Relaxed surfaces of Ag3In2P3O12 (C2/c)

Miller indices refer to the conventional cell with roughly a = 12.9 Å, b = 13.1 Å, c = 6.7 Å, beta = 114.2°. A slab's termination, or an adsorbate's site, needn't be the most stable one. Unless it was free, the lattice is the bulk crystal's, which may come from another functional.

A (110) slab (12 Ag, 8 In, 48 O and 12 P atoms), relaxed in r2SCAN+rVV10 with the first 42 atoms held:
80
Lattice="6.5805 0 0 2.4725 8.6092 0 0 0 31.5972" pbc="T T F"
Ag 0 0 11.516
Ag 3.29 0 11.516
O 5.589 2.198 12.093
O 7.315 6.851 12.118
O 5.585 4.998 12.251
In 3.396 5.024 12.518
O 1.373 4.537 12.917
P 6.862 5.628 12.885
O 4.025 8.19 13.326
Ag 1.645 2.05 13.367
P 4.935 2.191 13.494
O 4.282 0.798 13.644
O 3.835 3.262 13.659
O 3.236 6.047 14.39
O 6.526 6.012 14.359
O 6.036 2.465 14.543
P 3.572 7.552 14.621
In 6.687 7.978 15.185
O 8.876 8.247 15.184
O 4.664 7.632 15.71
Ag 1.645 4.706 15.764
Ag 4.935 4.782 15.833
O 1.917 1.856 15.887
O 4.285 1.241 16.413
In 6.474 1.509 16.412
P 3.009 1.935 16.976
O 7.125 7.023 17.055
O 3.344 3.441 17.208
O 6.635 3.475 17.238
O 2.746 6.226 17.938
O 6.406 0.081 17.954
P 8.226 7.297 18.103
Ag 4.935 7.438 18.231
O 2.556 1.297 18.271
P 6.299 3.859 18.712
O 5.207 4.95 18.681
In 3.184 4.464 19.079
O 7.576 4.49 19.346
O 5.846 2.636 19.479
O 7.572 7.29 19.504
Ag 0.818 0.878 20.081
Ag 4.108 0.878 20.081
O 4.1 0.801 7.482
Ag 4.137 4.189 7.502
O 6.676 0.686 7.604
In 2.086 0.865 8.266
P 5.36 1.038 8.362
O 2.419 2.959 8.47
O 3.073 6.078 8.485
O 5.441 2.565 8.689
O 4.813 7.762 9.332
O 5.296 5.38 9.437
P 4.12 6.392 9.536
Ag 7.495 6.512 9.486
O 5.22 0.252 9.666
P 2.165 3.108 9.995
O 7.62 4.099 10.25
O 1.805 1.67 10.434
In 5.614 3.578 10.505
O 3.415 3.613 10.766
O 3.508 6.437 10.965
O 3.073 3.051 20.632
O 3.166 5.874 20.831
In 7.547 5.91 21.092
O 4.775 7.817 21.163
O 5.541 5.389 21.347
P 4.416 6.38 21.602
O 5.468 0.626 21.931
Ag 5.666 2.976 22.112
P 2.461 3.095 22.062
O 1.284 4.107 22.16
O 1.768 1.726 22.265
O 7.72 6.922 22.908
O 3.507 3.41 23.112
O 4.161 6.528 23.127
P 7.801 8.45 23.236
In 2.022 0.014 23.331
O 4.012 0.193 23.993
O 6.589 0.077 24.115
Ag 2.443 5.298 24.096

A (100) slab (12 Ag, 8 In, 48 O and 12 P atoms), relaxed in r2SCAN+rVV10 with the first 32 atoms held:
80
Lattice="6.5805 0 0 0 12.7813 0 0 0 25.3577" pbc="T T F"
O 3.017 2.534 10.75
O 6.307 10.248 10.75
Ag 0.827 0.051 11.345
P 4.118 3.439 11.345
Ag 0.827 3.63 11.345
Ag 2.472 6.391 11.345
Ag 5.763 6.391 11.345
Ag 4.118 9.152 11.345
P 0.827 9.342 11.345
Ag 4.118 12.73 11.345
O 5.218 2.534 11.939
O 1.928 10.248 11.939
O 3.464 4.373 12.389
O 0.174 8.408 12.389
O 0.734 5.489 12.969
O 4.025 7.293 12.969
O 2.527 0.023 13.263
O 1.099 2.084 13.346
O 4.389 10.697 13.346
O 5.817 12.758 13.263
In 5.657 1.99 13.967
In 2.366 10.791 13.967
P 2.191 1.296 14.1
O 3.468 2.188 14.148
O 0.177 10.593 14.148
P 5.481 11.485 14.1
O 5.585 4.203 14.31
O 2.295 8.579 14.31
P 0.281 5.095 14.358
P 3.572 7.687 14.358
In 3.396 4.401 14.491
In 0.106 8.381 14.491
O 6.184 0.008 7.434
O 2.894 12.773 7.434
O 0.376 4.306 7.535
O 3.667 8.475 7.535
O 1.905 6.345 7.624
O 5.196 6.436 7.624
O 2.829 4.004 8.024
O 6.119 8.777 8.024
In 4.997 4.437 8.217
P 1.561 4.984 8.242
P 4.851 7.797 8.242
In 1.707 8.344 8.217
O 4.873 2.136 8.252
O 1.583 10.645 8.252
P 6.036 1.084 8.51
P 2.746 11.698 8.51
In 2.759 1.793 8.697
In 6.049 10.988 8.697
O 0.695 1.934 8.782
O 3.985 10.847 8.782
O 1.288 5.161 9.733
O 4.578 7.62 9.733
O 5.691 0.233 9.769
O 2.401 12.549 9.769
O 4.769 4.37 10.288
O 1.478 8.412 10.288
O 1.362 4.294 15.112
O 4.652 8.487 15.112
O 3.227 6.41 15.183
O 6.518 6.372 15.183
O 1.718 0.943 15.492
O 5.008 11.838 15.492
O 5.536 1.901 16.08
O 2.246 10.88 16.08
O 3.888 3.87 16.505
O 0.598 8.912 16.505
Ag 6.58 0.094 17.082
Ag 3.289 12.688 17.082
Ag 1.492 2.692 17.202
P 4.765 2.762 17.16
Ag 6.053 5.451 17.155
Ag 2.763 7.33 17.155
P 1.475 10.02 17.16
Ag 4.782 10.089 17.202
O 3.843 1.848 17.966
O 5.879 3.439 18.002
O 2.588 9.342 18.002
O 0.553 10.933 17.966

A (010) slab (12 Ag, 8 In, 48 O and 12 P atoms), relaxed in r2SCAN+rVV10:
80
Lattice="6.5805 0 0 -1.6355 11.5374 0 0 0 27.1813" pbc="T T F"
O 2.048 2.005 7.424
Ag 0.869 5.77 7.413
O -0.316 9.533 7.419
Ag 1.682 0 7.464
O 2.557 4.472 7.459
O -0.821 7.066 7.461
P 2.248 3.237 8.27
P -0.513 8.303 8.269
O 5.644 1.05 9.096
O 2.673 10.492 9.096
O 1.001 3.529 9.182
O 0.735 8.014 9.18
O 3.429 2.971 9.325
In 5.588 3.108 9.315
In 2.729 8.434 9.315
O 4.888 8.57 9.325
O 5.264 5.13 9.804
O 3.052 6.411 9.806
P 4.976 0.002 10.005
Ag 1.687 0.001 10.127
Ag 0.867 5.771 10.667
P 4.159 5.771 10.668
O 3.88 0.603 10.935
O 4.437 10.938 10.935
O 1.334 1.968 11.532
In 3.325 2.624 11.526
O 5.542 2.742 11.467
O 2.777 8.799 11.467
In 4.993 8.918 11.526
O 0.404 9.572 11.532
O 3.476 4.73 11.59
O 4.843 6.812 11.588
P 0.262 2.746 12.329
P 1.476 8.796 12.329
O 0.72 4.153 12.632
O 1.019 7.388 12.633
Ag 4.978 0.003 13.389
O -0.035 1.935 13.626
O 3.255 1.935 13.556
Ag -0.775 5.771 13.589
Ag 2.515 5.771 13.593
O 1.773 9.607 13.626
O 5.063 9.607 13.556
Ag 1.687 0.003 13.793
O 4.011 4.153 14.55
O 4.309 7.388 14.548
P 3.552 2.746 14.852
P 4.766 8.796 14.852
O 4.624 1.968 15.649
O 0.186 4.73 15.592
O 1.553 6.812 15.594
O 3.694 9.572 15.649
In 0.035 2.624 15.655
O 2.251 2.742 15.714
O -0.514 8.799 15.714
In 1.702 8.918 15.656
O 0.59 0.603 16.246
O 1.147 10.938 16.246
P 0.868 5.771 16.513
Ag 4.158 5.771 16.515
Ag 4.977 0.001 17.054
P 1.686 0.002 17.176
O 1.973 5.13 17.377
O -0.238 6.411 17.376
O 0.139 2.971 17.856
In 2.298 3.108 17.866
In -0.561 8.434 17.867
O 1.597 8.57 17.856
O 4.292 3.529 17.999
O 4.025 8.014 18.002
O 2.354 1.05 18.085
O -0.617 10.492 18.085
P 5.538 3.237 18.911
P 2.778 8.303 18.912
Ag 4.972 0 19.717
O 5.847 4.472 19.722
O 2.469 7.066 19.721
O 5.338 2.005 19.757
Ag 4.16 5.77 19.768
O 2.974 9.533 19.762

A (10-1) slab (24 Ag, 16 In, 96 O and 24 P atoms), relaxed in r2SCAN+rVV10 with the first 74 atoms held:
160
Lattice="11.6528 0 0 0 12.7813 0 0 0 28.6144" pbc="T T F"
In 3.245 1.99 11.523
In 9.071 4.401 11.523
O 8.742 2.188 11.641
O 2.915 4.203 11.641
O 5.314 2.534 11.672
O 11.14 3.857 11.672
P 8.964 7.687 11.715
P 3.138 11.485 11.715
O 1.173 2.018 11.885
O 7 4.373 11.885
O 7.652 7.293 12.358
O 1.826 11.879 12.358
P 0.231 2.952 12.678
P 6.057 3.439 12.678
Ag 0.231 6.442 12.678
O 2.25 8.475 12.666
O 9.864 8.475 12.69
Ag 6.057 9.152 12.678
Ag 0.231 10.02 12.678
O 4.038 10.697 12.69
O 8.077 10.697 12.666
Ag 6.057 12.73 12.678
O 4.462 7.293 12.998
O 10.289 11.879 12.998
O 10.941 2.018 13.472
O 5.115 4.373 13.472
P 3.151 7.687 13.642
P 8.977 11.485 13.642
O 3.373 2.188 13.715
O 6.801 2.534 13.684
O 0.974 3.857 13.684
O 9.199 4.203 13.715
In 8.87 1.99 13.834
In 3.043 4.401 13.834
O 2.369 6.414 14.092
O 8.196 12.758 14.092
Ag 0.462 0 14.307
Ag 6.288 6.391 14.307
O 4.381 0.023 14.523
O 10.207 6.368 14.523
In 9.533 8.381 14.78
In 3.707 10.791 14.78
O 3.377 8.579 14.899
O 11.602 8.924 14.93
O 5.776 10.248 14.93
O 9.203 10.593 14.899
P 3.599 1.296 14.972
P 9.426 5.095 14.972
O 7.462 8.408 15.143
O 1.635 10.764 15.143
O 2.288 0.902 15.616
O 8.114 5.489 15.616
Ag 6.519 0.051 15.936
O 4.5 2.084 15.948
O 8.538 2.084 15.924
Ag 0.693 2.761 15.936
Ag 6.519 3.63 15.936
O 2.712 4.306 15.924
O 10.326 4.306 15.948
Ag 0.693 6.339 15.936
P 6.519 9.342 15.936
P 0.693 9.83 15.936
O 10.75 0.902 16.256
O 4.924 5.489 16.256
O 5.577 8.408 16.729
O 11.403 10.764 16.729
P 9.439 1.296 16.9
P 3.612 5.095 16.9
O 1.436 8.924 16.942
O 7.263 10.248 16.942
O 9.661 8.579 16.973
O 3.835 10.593 16.973
In 3.505 8.381 17.092
In 9.332 10.791 17.092
O 1.648 1.983 7.58
O 9.056 6.13 7.576
O 3.604 0.271 7.766
O 7.092 4.473 7.8
Ag 5.431 6.364 8.19
O 6.579 8.651 8.178
O 4.635 10.315 8.213
O 0.837 10.4 8.213
O 10.466 8.892 8.256
P 2.576 1.246 8.504
Ag 11.357 1.818 8.535
P 8.192 5.216 8.512
In 8.609 7.939 8.509
In 2.733 11.258 8.506
Ag 5.608 0.62 8.967
P 5.591 9.469 9.084
P 11.438 9.719 9.132
Ag 11.348 4.558 9.158
Ag 5.607 3.49 9.308
O 1.792 0.208 9.385
O 3.442 2.146 9.426
O 9.155 4.303 9.352
O 1.782 4.463 9.356
O 7.379 1.869 9.48
O 7.58 6.27 9.507
O 9.758 0.972 9.663
O 4.107 5.347 9.752
O 4.695 8.444 9.881
O 10.565 10.773 9.911
O 6.454 10.345 10.025
O 0.572 8.852 10.154
P 2.716 5.089 10.348
P 8.45 1.286 10.376
O 8.735 8.657 10.499
O 2.912 10.531 10.49
In 2.636 8.399 10.616
In 8.54 10.797 10.629
O 2.125 6.434 10.883
Ag 11.581 0.069 11.002
O 7.893 12.722 10.954
Ag 5.736 6.359 11.165
O 9.758 6.436 11.267
O 3.937 12.731 11.254
O 8.645 0.045 17.347
O 2.813 6.34 17.36
Ag 1.014 12.75 17.449
Ag 6.821 6.46 17.612
O 4.625 0.043 17.731
O 10.51 6.331 17.661
In 4.114 2.008 17.998
In 9.862 4.406 17.985
O 9.668 2.266 18.116
O 3.838 4.14 18.124
P 9.952 7.677 18.238
P 4.034 11.48 18.266
O 6.178 2.462 18.461
O 0.296 3.954 18.59
O 2.055 2.053 18.733
O 7.837 4.382 18.704
O 2.643 11.737 18.862
O 8.645 7.363 18.952
O 11.024 8.26 19.134
O 10.823 12.661 19.107
O 4.958 6.599 19.229
O 3.308 8.536 19.189
Ag 1.143 9.881 19.307
O 9.248 10.694 19.263
O 4.968 10.853 19.258
P 1.159 3.078 19.53
P 6.965 3.328 19.482
Ag 7.055 10.948 19.456
Ag 1.142 7.011 19.647
In 9.794 1.549 20.105
In 4.017 4.867 20.109
P 4.174 7.637 20.111
Ag 7.046 8.208 20.079
P 10.21 11.607 20.102
O 0.171 2.26 20.437
O 7.937 2.502 20.359
O 2.115 3.924 20.401
O 5.913 4.01 20.402
Ag 1.319 12.755 20.424
O 3.146 6.662 20.848
O 11.31 10.864 20.814
O 5.102 8.373 21.034
O 9.347 12.521 21.038

A (100) slab (18 Ag, 12 In, 72 O and 18 P atoms), relaxed in r2SCAN+rVV10 with the first 50 atoms held:
120
Lattice="6.5805 0 0 0 12.7813 0 0 0 31.1265" pbc="T T F"
O 5.218 2.534 11.939
O 1.928 10.248 11.939
O 3.464 4.373 12.389
O 0.174 8.408 12.389
O 0.734 5.489 12.969
O 4.025 7.293 12.969
O 2.527 0.023 13.263
O 1.099 2.084 13.346
O 4.389 10.697 13.346
O 5.817 12.758 13.263
In 5.657 1.99 13.967
In 2.366 10.791 13.967
P 2.191 1.296 14.1
O 3.468 2.188 14.148
O 0.177 10.593 14.148
P 5.481 11.485 14.1
O 5.585 4.203 14.31
O 2.295 8.579 14.31
P 0.281 5.095 14.358
P 3.572 7.687 14.358
In 3.396 4.401 14.491
In 0.106 8.381 14.491
O 1.373 4.306 15.112
O 4.664 8.475 15.112
O 3.236 6.414 15.195
O 6.526 6.368 15.195
O 1.738 0.902 15.489
O 5.028 11.879 15.489
O 5.589 2.018 16.069
O 2.298 10.764 16.069
O 3.835 3.857 16.518
O 0.545 8.924 16.518
Ag 0 0 17.113
Ag 3.29 0 17.113
Ag 1.645 2.761 17.113
P 4.935 2.952 17.113
Ag 1.645 6.339 17.113
Ag 4.935 6.442 17.113
P 1.645 9.83 17.113
Ag 4.935 10.02 17.113
O 6.036 3.857 17.708
O 2.746 8.924 17.708
O 4.282 2.018 18.158
O 0.992 10.764 18.158
O 1.552 0.902 18.737
O 4.842 11.879 18.737
O 0.054 6.414 19.032
O 3.344 6.368 19.032
O 1.917 4.306 19.114
O 5.207 8.475 19.114
O 6.209 0.016 7.482
O 2.918 12.766 7.482
O 0.391 4.305 7.595
O 3.682 8.476 7.595
O 1.916 6.341 7.7
O 5.206 6.44 7.7
O 2.847 3.994 8.012
O 6.137 8.787 8.012
O 4.891 2.144 8.244
In 5.002 4.43 8.238
In 1.711 8.351 8.238
O 1.601 10.637 8.244
P 1.586 4.968 8.297
P 4.877 7.813 8.297
P 6.032 1.089 8.563
P 2.741 11.692 8.563
In 2.768 1.786 8.672
In 6.059 10.995 8.672
O 0.701 1.926 8.847
O 3.991 10.855 8.847
O 5.643 0.257 9.815
O 1.368 5.092 9.804
O 4.659 7.689 9.804
O 2.352 12.525 9.815
O 4.799 4.387 10.308
O 1.509 8.394 10.308
O 3.069 2.543 10.659
O 6.36 10.238 10.659
Ag 0.804 3.416 11.278
P 4.123 3.445 11.341
Ag 5.911 6.34 11.298
Ag 2.621 6.441 11.298
P 0.833 9.336 11.341
Ag 4.095 9.365 11.278
Ag 0.78 0.204 11.44
Ag 4.071 12.577 11.44
In 6.476 4.409 19.743
In 3.186 8.373 19.743
O 4.291 4.202 19.906
P 3.012 5.086 19.863
P 6.302 7.695 19.863
O 1.001 8.58 19.906
P 1.122 1.314 20.119
O 6.424 2.209 20.087
O 3.133 10.572 20.087
P 4.412 11.468 20.119
In 4.234 1.998 20.292
In 0.944 10.783 20.292
O 2.201 2.112 20.878
O 5.491 10.67 20.878
O 0.78 0.034 20.953
O 4.07 12.747 20.953
O 2.547 5.444 21.257
O 5.837 7.338 21.257
O 6.358 4.502 21.858
O 3.068 8.279 21.858
O 4.712 2.539 22.297
O 1.422 10.242 22.297
Ag 0.343 0.966 22.918
P 5.599 3.644 22.947
Ag 0.824 6.3 22.858
Ag 4.114 6.482 22.858
P 2.309 9.138 22.947
Ag 3.633 11.815 22.918
Ag 2.326 3.711 22.976
Ag 5.616 9.07 22.976
O 0.136 2.965 23.78
O 4.687 4.559 23.76
O 1.397 8.222 23.76
O 3.426 9.816 23.78
